Relaxed crystal structures

C4S2F12 (P21/c), relaxed in r2SCAN+rVV10:
{"group": "P2_1/c", "cell": {"a": 6.309, "b": 5.433, "c": 14.264, "beta": 116.17}, "sites": [["C", "4e", 0.069, 0.0578, 0.044], ["C", "4e", 0.298, 0.1916, 0.0645], ["S", "4e", 0.0042, 0.0598, 0.1569], ["F", "4e", 0.1167, 0.6567, 0.8863], ["F", "4e", 0.161, 0.7063, 0.6931], ["F", "4e", 0.2277, 0.1948, 0.2411], ["F", "4e", 0.2981, 0.0777, 0.5951], ["F", "4e", 0.3342, 0.1981, 0.9785], ["F", "4e", 0.4797, 0.0721, 0.1383]]}

C6Te2F12 (P21/c), relaxed in r2SCAN+rVV10:
{"group": "P2_1/c", "cell": {"a": 7.345, "b": 6.936, "c": 11.192, "beta": 106.37}, "sites": [["C", "4e", 0.178, 0.092, 0.0623], ["C", "4e", 0.2325, 0.2023, 0.5373], ["C", "4e", 0.3325, 0.5042, 0.6652], ["Te", "4e", 0.0949, 0.5886, 0.396], ["F", "4e", 0.1093, 0.1265, 0.4365], ["F", "4e", 0.2353, 0.0859, 0.6341], ["F", "4e", 0.2826, 0.6808, 0.6924], ["F", "4e", 0.3744, 0.099, 0.2708], ["F", "4e", 0.4055, 0.1931, 0.5194], ["F", "4e", 0.4944, 0.5245, 0.6317]]}

C6Te2F12 (P21/c), relaxed in r2SCAN:
{"group": "P2_1/c", "cell": {"a": 7.561, "b": 7.188, "c": 11.53, "beta": 107.02}, "sites": [["C", "4e", 0.1736, 0.0893, 0.0625], ["C", "4e", 0.2254, 0.2119, 0.5377], ["C", "4e", 0.326, 0.5035, 0.6631], ["Te", "4e", 0.0931, 0.5839, 0.3997], ["F", "4e", 0.1011, 0.1372, 0.4416], ["F", "4e", 0.2352, 0.1, 0.6331], ["F", "4e", 0.2776, 0.6736, 0.69], ["F", "4e", 0.3689, 0.0966, 0.2659], ["F", "4e", 0.3906, 0.2044, 0.5163], ["F", "4e", 0.4824, 0.5236, 0.6305]]}

C4P2F12 (P-1), relaxed in r2SCAN+rVV10:
{"group": "P-1", "cell": {"a": 4.985, "b": 6.621, "c": 7.903, "alpha": 112.82, "beta": 98.26, "gamma": 98.55}, "sites": [["C", "2i", 0.0556, 0.1947, 0.3162], ["C", "2i", 0.2971, 0.2277, 0.7937], ["P", "2i", 0.1735, 0.951, 0.5723], ["F", "2i", 0.1029, 0.7422, 0.7969], ["F", "2i", 0.1031, 0.3453, 0.8429], ["F", "2i", 0.2144, 0.0711, 0.2152], ["F", "2i", 0.2267, 0.3812, 0.4534], ["F", "2i", 0.398, 0.1819, 0.9381], ["F", "2i", 0.5052, 0.3607, 0.7702]]}

C4P2F12 (P21/c), relaxed in r2SCAN+rVV10:
{"group": "P2_1/c", "cell": {"a": 7.431, "b": 7.115, "c": 9.181, "beta": 106.15}, "sites": [["P", "4e", 0.1301, -0.0023, 0.9599], ["C", "4e", 0.1957, 0.2503, 0.0196], ["C", "4e", 0.2931, 0.8838, 0.1363], ["F", "4e", 0.4634, 0.9629, 0.1635], ["F", "4e", 0.2402, -0.104, 0.2641], ["F", "4e", 0.3106, 0.701, 0.1079], ["F", "4e", 0.1957, 0.293, 0.1622], ["F", "4e", 0.3647, 0.2935, 0.0049], ["F", "4e", 0.0693, 0.3621, 0.9257]]}

CNSF5 (Pnma), relaxed in r2SCAN+rVV10:
{"group": "Pnma", "cell": {"a": 9.364, "b": 5.806, "c": 7.807}, "sites": [["C", "4c", 0.1434, 0.25, 0.4915], ["N", "4c", 0.0312, 0.25, 0.4313], ["S", "4c", 0.3162, 0.25, 0.5801], ["F", "4c", 0.2512, 0.25, 0.7673], ["F", "4c", 0.3816, 0.25, 0.3934], ["F", "4c", 0.471, 0.25, 0.6578], ["F", "8d", 0.1838, 0.0223, 0.0809]]}

C3AsN3F8 (C2/c), relaxed in r2SCAN+rVV10:
{"group": "C2/c", "cell": {"a": 12.423, "b": 9.92, "c": 13.376, "beta": 114.74}, "sites": [["C", "8f", 0.183, 0.1121, 0.3795], ["C", "8f", 0.2092, 0.494, 0.4675], ["C", "8f", 0.2142, 0.4369, 0.1299], ["As", "8f", 0.0344, 0.2776, 0.9368], ["N", "8f", 0.168, 0.4182, 0.02], ["N", "8f", 0.2125, 0.0325, 0.316], ["N", "8f", 0.216, 0.1033, 0.4866], ["F", "8f", 0.03, 0.3307, 0.4778], ["F", "8f", 0.0354, 0.4087, 0.6509], ["F", "8f", 0.0755, 0.1655, 0.6312], ["F", "8f", 0.113, 0.2384, 0.8605], ["F", "8f", 0.1123, 0.2111, 0.3301], ["F", "8f", 0.1186, 0.162, 0.0346], ["F", "8f", 0.1699, 0.4928, 0.8624], ["F", "8f", 0.1824, 0.3525, 0.1856]]}

CNSOF5 (P-1), relaxed in r2SCAN+rVV10:
{"group": "P-1", "cell": {"a": 4.874, "b": 9.245, "c": 10.323, "alpha": 72.14, "beta": 85.21, "gamma": 85.41}, "sites": [["C", "2i", 0.188, 0.389, 0.3945], ["C", "2i", 0.2832, 0.955, 0.3918], ["N", "2i", 0.0899, 0.0434, 0.3461], ["N", "2i", 0.4033, 0.42, 0.3262], ["S", "2i", 0.0004, 0.9041, 0.8169], ["S", "2i", 0.4885, 0.5869, 0.2149], ["O", "2i", -0.0036, 0.3433, 0.465], ["O", "2i", 0.4595, 0.8747, 0.4472], ["F", "2i", 0.0937, 0.8518, 0.968], ["F", "2i", 0.1358, 0.2538, 0.1526], ["F", "2i", 0.1407, 0.06, 0.7927], ["F", "2i", 0.2133, 0.6758, 0.2519], ["F", "2i", 0.234, 0.4933, 0.8261], ["F", "2i", 0.2801, 0.0248, 0.1306], ["F", "2i", 0.2821, 0.8315, 0.7708], ["F", "2i", 0.3413, 0.5534, 0.0971], ["F", "2i", 0.3609, 0.3718, 0.6712], ["F", "2i", 0.42, 0.2578, 0.89]]}

CNSOF5 (Pnma), relaxed in r2SCAN+rVV10:
{"group": "Pnma", "cell": {"a": 8.476, "b": 6.686, "c": 8.129}, "sites": [["C", "4c", 0.0344, 0.25, 0.0115], ["N", "4c", 0.4277, 0.25, 0.5779], ["S", "4c", 0.3385, 0.25, 0.0489], ["O", "4c", 0.1452, 0.25, 0.1188], ["F", "4c", 0.0148, 0.25, 0.5061], ["F", "8d", 0.1269, 0.5848, 0.681], ["F", "8d", 0.202, 0.5839, 0.4193]]}
